Relaxed structures from a DFT study of these cases:
- H2 adsorbed on amorphous Si3N4 with 4.3 NH2 and 4.3 NH per nm², carrying the product of N-H* + Ru(EtCp)(dmpd) → N-Ru(EtCp)* + Hdmpd
- the reaction Ru(EtCp)* + H2 → RuH(EtCp)* + H* (with that H on an atom that held the fragment) on amorphous Si3N4 with 4.3 NH2 and 4.3 NH per nm², carrying the product of N-H* + Ru(EtCp)(dmpd) → N-Ru(EtCp)* + Hdmpd
- the reaction Ru(EtCp)* + H2 → RuH* + EtCpH on amorphous Si3N4 with 4.3 NH2 and 4.3 NH per nm², carrying the product of N-H* + Ru(EtCp)(dmpd) → N-Ru(EtCp)* + Hdmpd

They can include metastable forms and reference structures, such as a clean host or a free molecule. Learned potentials proposed many of the starting structures, and made any amorphous part.

A slab (C7H36N46RuSi31), relaxed in r2SCAN+rVV10 with the first 39 atoms held:
121
Lattice="10.7284 0 0 0.5929 10.8538 0 0 0 27.5" pbc="T T F"
H 2.188 4.547 6
H 5.754 2.33 6.18
H 10.494 4.26 6.169
H 3.997 7.335 6.398
H 6.981 8.052 6.418
H 3.483 2.948 6.589
H 6.258 10.457 6.727
H 5.228 4.858 6.786
Si 1.007 4.578 6.898
H 1.956 8.568 7.009
H 10.335 1.802 7.178
N 3.734 6.919 7.282
Si 5.192 1.868 7.478
N 3.711 2.662 7.536
N 8.811 6.255 7.483
H 2.967 10.382 7.474
N 5.474 0.144 7.553
H 8.732 0.884 7.606
H 11.187 8.916 7.608
N 0.959 6.191 7.706
Si 7.428 7.49 7.714
N 8.138 0.096 7.828
Si 4.791 5.75 7.882
Si 2.231 7.385 7.867
N 10.335 8.554 8.019
N 1.193 3.546 8.276
Si 10.277 6.88 8.401
N 3.258 10.443 8.433
Si 10.619 2.415 8.501
N 6.178 6.616 8.522
Si 6.696 0.455 8.708
N 6.376 2.136 8.84
Si 2.89 3.427 8.774
Si 9.291 9.658 8.783
Si 8.696 4.95 8.914
N 7.897 8.588 8.904
N 9.094 3.269 8.985
N 3.942 4.813 9.137
N 2.371 7.853 9.543
Si 2.248 0.79 9.619
N 0.52 1.118 9.562
Si 3.49 9.26 9.63
Si 7.499 3.034 9.832
N 9.803 5.963 9.779
N 7.27 4.74 9.876
N 3.064 2.259 9.997
N 4.984 8.627 10.009
Si 6.644 8.916 10.04
Si 6.439 6.204 10.21
N 9.642 10.45 10.353
N 7.101 10.531 10.353
Si 3.925 5.109 10.825
N 3.414 10.555 10.813
Si 10.518 0.25 10.919
Si 1.947 7.074 11.109
N 7.096 7.586 11.067
N 5.031 6.292 11.248
N 2.298 5.353 11.291
N 7.798 2.481 11.45
Si 10.017 5.738 11.435
Si 8.406 10.325 11.545
Si 3.648 2.456 11.62
N 4.63 3.799 11.597
Si 4.695 7.945 11.623
N 0.948 9.675 11.668
N 10.518 4.113 11.79
N 11.081 7.055 11.771
N 3.035 7.988 12.142
N 4.74 1.28 12.236
N 10.495 1.361 12.269
Si 9.444 2.767 12.27
Si 4.383 10.711 12.263
Si 1.43 4.243 12.373
Si 6.455 1.799 12.528
H 5.106 4.014 12.47
N 8.681 5.962 12.472
Si 10.638 8.561 12.502
N 2.22 2.708 12.581
Si 7.879 7.449 12.562
N 8.93 8.862 12.566
N 5.267 9.276 12.587
N 7.381 0.421 12.885
Si 2.16 9.357 12.856
H 8.586 5.303 13.235
Si 1.283 1.389 13.26
N 2.955 10.825 13.328
H 5.777 9.147 13.455
N 6.222 2.909 13.812
H 7.954 10.785 13.785
N 9.086 3.195 13.922
N 0.922 8.757 13.91
N 1.289 4.842 14.005
H 0.92 5.783 14.078
N 7.108 7.628 14.057
H 7.034 3.377 14.195
H 9.852 3.736 14.314
H 8.917 2.402 14.532
H 5.488 2.731 14.48
H 2.141 4.788 14.549
H 6.44 6.988 14.466
H 1.049 8.06 14.627
N 0.86 1.627 14.909
Ru 8.293 8.919 14.95
H 0.663 2.57 15.213
H 9.697 0.146 15.545
H 1.519 1.195 15.542
H 7.074 0.725 15.9
H 8.738 5.95 15.882
C 9.547 10.372 16.019
C 8.16 10.657 16.18
H 10.713 8.535 16.48
C 9.765 9.048 16.489
C 7.525 9.518 16.805
C 9.067 6.033 16.92
H 10.146 6.206 16.913
C 8.521 8.508 16.995
H 6.484 9.442 17.084
H 8.89 5.081 17.422
H 7.253 6.945 17.647
C 8.324 7.165 17.625
H 8.648 7.218 18.672

A slab (H28N46RuSi31), relaxed in r2SCAN+rVV10 with the first 39 atoms held:
106
Lattice="10.7284 0 0 0.5929 10.8538 0 0 0 27.5" pbc="T T F"
H 2.188 4.547 6
H 5.754 2.33 6.18
H 10.494 4.26 6.169
H 3.997 7.335 6.398
H 6.981 8.052 6.418
H 3.483 2.948 6.589
H 6.258 10.457 6.727
H 5.228 4.858 6.786
Si 1.007 4.578 6.898
H 1.956 8.568 7.009
H 10.335 1.802 7.178
N 3.734 6.919 7.282
Si 5.192 1.868 7.478
N 3.711 2.662 7.536
N 8.811 6.255 7.483
H 2.967 10.382 7.474
N 5.474 0.144 7.553
H 8.732 0.884 7.606
H 11.187 8.916 7.608
N 0.959 6.191 7.706
Si 7.428 7.49 7.714
N 8.138 0.096 7.828
Si 4.791 5.75 7.882
Si 2.231 7.385 7.867
N 10.335 8.554 8.019
N 1.193 3.546 8.276
Si 10.277 6.88 8.401
N 3.258 10.443 8.433
Si 10.619 2.415 8.501
N 6.178 6.616 8.522
Si 6.696 0.455 8.708
N 6.376 2.136 8.84
Si 2.89 3.427 8.774
Si 9.291 9.658 8.783
Si 8.696 4.95 8.914
N 7.897 8.588 8.904
N 9.094 3.269 8.985
N 3.942 4.813 9.137
N 2.371 7.853 9.543
Si 2.269 0.796 9.619
N 0.548 1.137 9.56
Si 3.486 9.261 9.63
Si 7.499 3.024 9.844
N 9.785 5.981 9.79
N 7.273 4.734 9.89
N 3.086 2.261 9.999
N 4.977 8.626 9.993
Si 6.632 8.918 10.034
Si 6.428 6.199 10.221
N 7.097 10.537 10.329
N 9.658 10.545 10.303
Si 3.932 5.089 10.826
N 3.428 10.557 10.814
Si 10.544 0.272 10.909
Si 1.974 7.056 11.105
N 7.026 7.603 11.1
N 5.013 6.287 11.243
N 2.309 5.336 11.288
Si 9.985 5.754 11.45
N 7.805 2.426 11.465
Si 8.421 10.397 11.471
Si 3.661 2.455 11.627
N 4.656 3.789 11.594
Si 4.711 7.947 11.621
N 0.961 9.685 11.653
N 10.495 4.133 11.811
N 0.392 7.016 11.779
N 3.035 7.995 12.14
N 4.754 1.273 12.247
N 10.511 1.37 12.266
Si 9.452 2.766 12.286
N 8.99 8.865 12.255
Si 4.394 10.708 12.271
Si 1.424 4.256 12.376
H 5.129 4.009 12.468
N 8.614 5.995 12.465
Si 10.692 8.522 12.454
Si 6.462 1.772 12.558
N 2.225 2.726 12.577
Si 7.891 7.539 12.566
N 5.243 9.269 12.613
Si 2.181 9.394 12.839
N 7.367 0.35 12.925
N 2.371 0.003 13.317
Si 1.295 1.412 13.268
H 8.616 5.405 13.288
H 5.929 9.132 13.371
H 7.579 10.536 13.595
N 6.237 2.901 13.821
N 9.088 3.166 13.939
N 1.276 4.843 14.009
N 0.985 8.79 13.958
H 0.829 5.748 14.105
N 7.358 8.18 14.069
H 7.065 3.347 14.198
H 9.853 3.709 14.33
Ru 9.368 8.794 14.309
H 8.958 2.354 14.533
H 5.525 2.708 14.508
H 2.133 4.843 14.548
H 9.718 7.291 14.472
H 1.244 7.986 14.516
H 7.015 7.549 14.786
N 0.867 1.652 14.912
H 0.743 2.602 15.232
H 1.461 1.142 15.55

A slab (C7H36N46RuSi31), relaxed in r2SCAN+rVV10 with the first 39 atoms held:
121
Lattice="10.7284 0 0 0.5929 10.8538 0 0 0 27.5" pbc="T T F"
H 2.188 4.547 6
H 5.754 2.33 6.18
H 10.494 4.26 6.169
H 3.997 7.335 6.398
H 6.981 8.052 6.418
H 3.483 2.948 6.589
H 6.258 10.457 6.727
H 5.228 4.858 6.786
Si 1.007 4.578 6.898
H 1.956 8.568 7.009
H 10.335 1.802 7.178
N 3.734 6.919 7.282
Si 5.192 1.868 7.478
N 3.711 2.662 7.536
N 8.811 6.255 7.483
H 2.967 10.382 7.474
N 5.474 0.144 7.553
H 8.732 0.884 7.606
H 11.187 8.916 7.608
N 0.959 6.191 7.706
Si 7.428 7.49 7.714
N 8.138 0.096 7.828
Si 4.791 5.75 7.882
Si 2.231 7.385 7.867
N 10.335 8.554 8.019
N 1.193 3.546 8.276
Si 10.277 6.88 8.401
N 3.258 10.443 8.433
Si 10.619 2.415 8.501
N 6.178 6.616 8.522
Si 6.696 0.455 8.708
N 6.376 2.136 8.84
Si 2.89 3.427 8.774
Si 9.291 9.658 8.783
Si 8.696 4.95 8.914
N 7.897 8.588 8.904
N 9.094 3.269 8.985
N 3.942 4.813 9.137
N 2.371 7.853 9.543
Si 2.259 0.8 9.611
N 0.541 1.143 9.558
Si 3.465 9.266 9.649
Si 7.496 3.032 9.837
N 9.798 5.966 9.787
N 7.274 4.747 9.891
N 3.078 2.262 9.996
N 4.976 8.675 10.047
Si 6.636 8.929 10.02
Si 6.408 6.197 10.218
N 7.098 10.534 10.341
N 9.644 10.545 10.295
Si 3.906 5.072 10.819
N 3.404 10.571 10.818
Si 10.524 0.271 10.889
Si 1.983 7.061 11.109
N 6.92 7.635 11.147
N 4.991 6.257 11.218
N 2.288 5.332 11.269
N 7.787 2.464 11.453
Si 10.038 5.748 11.452
Si 8.434 10.339 11.492
Si 3.649 2.431 11.623
N 4.631 3.773 11.598
Si 4.784 7.914 11.63
N 0.953 9.672 11.583
N 10.523 4.111 11.826
N 0.396 7.046 11.759
N 3.062 7.997 12.137
N 4.74 1.241 12.227
N 10.473 1.351 12.266
Si 9.428 2.774 12.273
N 8.943 8.837 12.283
Si 4.35 10.707 12.28
Si 1.461 4.252 12.399
Si 10.614 8.567 12.392
Si 6.454 1.763 12.532
H 5.069 4.037 12.472
N 8.721 6.043 12.5
N 2.219 2.678 12.585
Si 7.867 7.51 12.579
N 5.184 9.235 12.807
Si 2.119 9.355 12.817
N 7.407 0.39 12.881
Si 1.251 1.39 13.231
H 8.506 5.295 13.152
N 2.919 10.815 13.325
H 4.587 8.95 13.61
H 7.761 10.642 13.675
N 6.195 2.825 13.846
N 8.987 3.219 13.893
N 0.826 8.819 13.852
N 1.603 4.96 13.958
N 6.994 7.513 14.038
H 6.842 3.55 14.109
H 1.278 5.908 14.082
H 5.303 2.866 14.311
H 8.515 2.492 14.419
H 9.819 3.474 14.416
H 0.913 8.161 14.613
H 7.435 6.893 14.713
N 0.755 1.815 14.834
H 1.373 4.38 14.752
Ru 6.251 9.171 14.833
H 10.677 1.294 15.159
H 6.557 0.997 15.49
H 1.49 1.704 15.522
H 9.331 9.992 15.568
H 3.918 0.534 15.674
C 6.102 0.114 15.916
C 5.298 10.742 16.035
C 8.894 9.702 16.531
C 7.407 9.826 16.455
C 5.12 9.442 16.599
H 9.16 8.651 16.678
H 4.171 8.962 16.79
C 6.421 8.892 16.906
H 6.616 7.936 17.37
H 8.662 0.761 17.496
C 9.494 10.559 17.647
H 10.58 10.458 17.675
H 9.098 10.269 18.622

A slab (C7H38N46RuSi31), relaxed in r2SCAN+rVV10 with the first 39 atoms held:
123
Lattice="10.7284 0 0 0.5929 10.8538 0 0 0 27.5" pbc="T T F"
H 2.188 4.547 6
H 5.754 2.33 6.18
H 10.494 4.26 6.169
H 3.997 7.335 6.398
H 6.981 8.052 6.418
H 3.483 2.948 6.589
H 6.258 10.457 6.727
H 5.228 4.858 6.786
Si 1.007 4.578 6.898
H 1.956 8.568 7.009
H 10.335 1.802 7.178
N 3.734 6.919 7.282
Si 5.192 1.868 7.478
N 3.711 2.662 7.536
N 8.811 6.255 7.483
H 2.967 10.382 7.474
N 5.474 0.144 7.553
H 8.732 0.884 7.606
H 11.187 8.916 7.608
N 0.959 6.191 7.706
Si 7.428 7.49 7.714
N 8.138 0.096 7.828
Si 4.791 5.75 7.882
Si 2.231 7.385 7.867
N 10.335 8.554 8.019
N 1.193 3.546 8.276
Si 10.277 6.88 8.401
N 3.258 10.443 8.433
Si 10.619 2.415 8.501
N 6.178 6.616 8.522
Si 6.696 0.455 8.708
N 6.376 2.136 8.84
Si 2.89 3.427 8.774
Si 9.291 9.658 8.783
Si 8.696 4.95 8.914
N 7.897 8.588 8.904
N 9.094 3.269 8.985
N 3.942 4.813 9.137
N 2.371 7.853 9.543
Si 2.258 0.795 9.615
N 0.535 1.137 9.562
Si 3.485 9.26 9.63
Si 7.496 3.029 9.839
N 9.802 5.96 9.788
N 7.273 4.739 9.89
N 3.075 2.261 9.997
N 4.979 8.63 10.009
Si 6.641 8.913 10.04
Si 6.43 6.201 10.216
N 7.097 10.529 10.342
N 9.639 10.516 10.32
Si 3.918 5.103 10.821
N 3.418 10.559 10.807
Si 10.518 0.271 10.899
Si 1.961 7.069 11.101
N 7.053 7.586 11.087
N 5.016 6.285 11.249
N 2.291 5.348 11.268
N 7.786 2.461 11.462
Si 10.029 5.745 11.453
Si 8.416 10.337 11.513
Si 3.648 2.45 11.621
N 4.631 3.795 11.6
Si 4.702 7.945 11.62
N 0.956 9.685 11.614
N 10.527 4.116 11.836
N 11.105 7.056 11.759
N 3.033 7.994 12.142
N 4.736 1.271 12.234
N 10.475 1.358 12.271
Si 9.429 2.779 12.28
Si 4.375 10.708 12.256
Si 1.465 4.264 12.398
Si 10.629 8.574 12.421
N 8.948 8.866 12.397
Si 6.443 1.775 12.541
H 5.066 4.05 12.477
N 8.718 6.02 12.515
N 2.22 2.696 12.582
Si 7.9 7.504 12.562
N 5.271 9.283 12.586
Si 2.144 9.369 12.83
N 7.375 0.39 12.9
Si 1.266 1.397 13.225
H 8.608 5.343 13.262
N 2.943 10.832 13.315
H 5.663 9.142 13.512
H 7.737 10.634 13.676
N 6.195 2.805 13.888
N 8.995 3.208 13.908
N 0.866 8.806 13.874
N 1.611 4.973 13.961
N 7.02 7.556 14.046
H 1.271 5.916 14.083
H 6.257 6.886 14.119
H 6.845 3.525 14.162
H 5.287 2.871 14.316
H 8.516 2.479 14.425
H 9.829 3.451 14.434
H 1.007 8.104 14.586
H 1.371 4.386 14.748
N 0.776 1.812 14.835
H 10.67 1.324 15.136
H 9.644 9.929 15.074
H 1.503 1.634 15.518
H 6.868 0.541 15.7
Ru 7.418 8.507 15.693
H 10.408 7.287 15.933
C 9.301 10.073 16.112
C 7.858 10.523 16.206
H 6.164 7.866 16.363
H 10.027 10.765 16.573
H 1.217 9.079 16.789
C 10.254 7.719 16.928
C 9.171 8.748 16.854
C 7.247 9.921 17.334
C 0.846 8.293 17.449
H 1.609 7.516 17.507
H 9.917 6.897 17.564
C 8.062 8.829 17.737
H 6.29 10.187 17.751
H 0.717 8.72 18.446
H 7.828 8.113 18.511
